Computed properties of HgIn4P4Se (R3m)

This crystal was built from HgIn4P4S (R3m; itself a constructed crystal) by replacing S by Se.

Method
r2SCAN: meta-GGA DFT (our DFT code), gave the structure
HSE06: hybrid DFT (VASP), at the r2SCAN geometry
PBEsol: plane-wave DFT (our DFT code), relaxed for itself

Computing times, on virtual CPUs of a shared AMD EPYC server
Method | k-points | One run
r2SCAN (our DFT code) | 7×7×7 | 2.6 min on 1 CPU
r2SCAN (VASP) | 7×7×7 | not given
PBEsol (our DFT code) | 7×7×7 | 1.9 min on 1 CPU
TPSS (VASP) | 7×7×7 | not given
HSE06 (VASP) | 4×4×4 | not given
One run is the wall time to compute the 10-atom cell from scratch, at fixed geometry with those k-points, plus any analysis of its bands, orbitals and charges, which differs between methods. Semilocal runs correct the energies, forces and stresses of HSE06 (VASP) for a coarse k-mesh, and a single run's time leaves them out.

Spin-orbit coupling is left out of the properties listed below, though the crystal holds Hg. The formation energy's elemental references include orthorhombic P. The HSE06 k-mesh is coarse, which can put its gap about 0.1 eV off.

Structure
The crystal is trigonal (R3m). Its primitive cell in extended XYZ format, in Å:
10
Lattice="-4.1964 0 0 2.0982 -3.6342 0 2.0982 1.2114 17.3071" pbc="T T T"
P 0 -2.423 14.734
P 0 -2.423 4.54
P 2.098 -1.211 11.344
P 0 0 7.943
Se -2.098 -1.211 1.112
In 0 -2.423 7.108
In 2.098 -1.211 13.914
In -2.098 -1.211 3.72
In 0 0 10.509
Hg 0 -2.423 17.195

Hg has 1 P at 2.46 and 3 Se at 2.71 Å.

Properties
Property | r2SCAN | HSE06 | PBEsol
Band gap (eV) | 0.64 | 1.04 | 0.21
Formation energy (eV/atom) | −0.357 | n/a | −0.212
Volume per atom (Å³) | 26.39 | n/a | 25.98
Harmonic-mean electron mass (m_e) | 0.057 | n/a | n/a
Harmonic-mean hole mass (m_e) | 0.16 | n/a | n/a

In r2SCAN the gap is direct; the valence edge is mainly P p and Se p; the conduction edge is mainly In s and P s.

Stability
At 0 K, the machine-learned potential PET-OMat-S finds no imaginary vibration in a supercell of 40 atoms.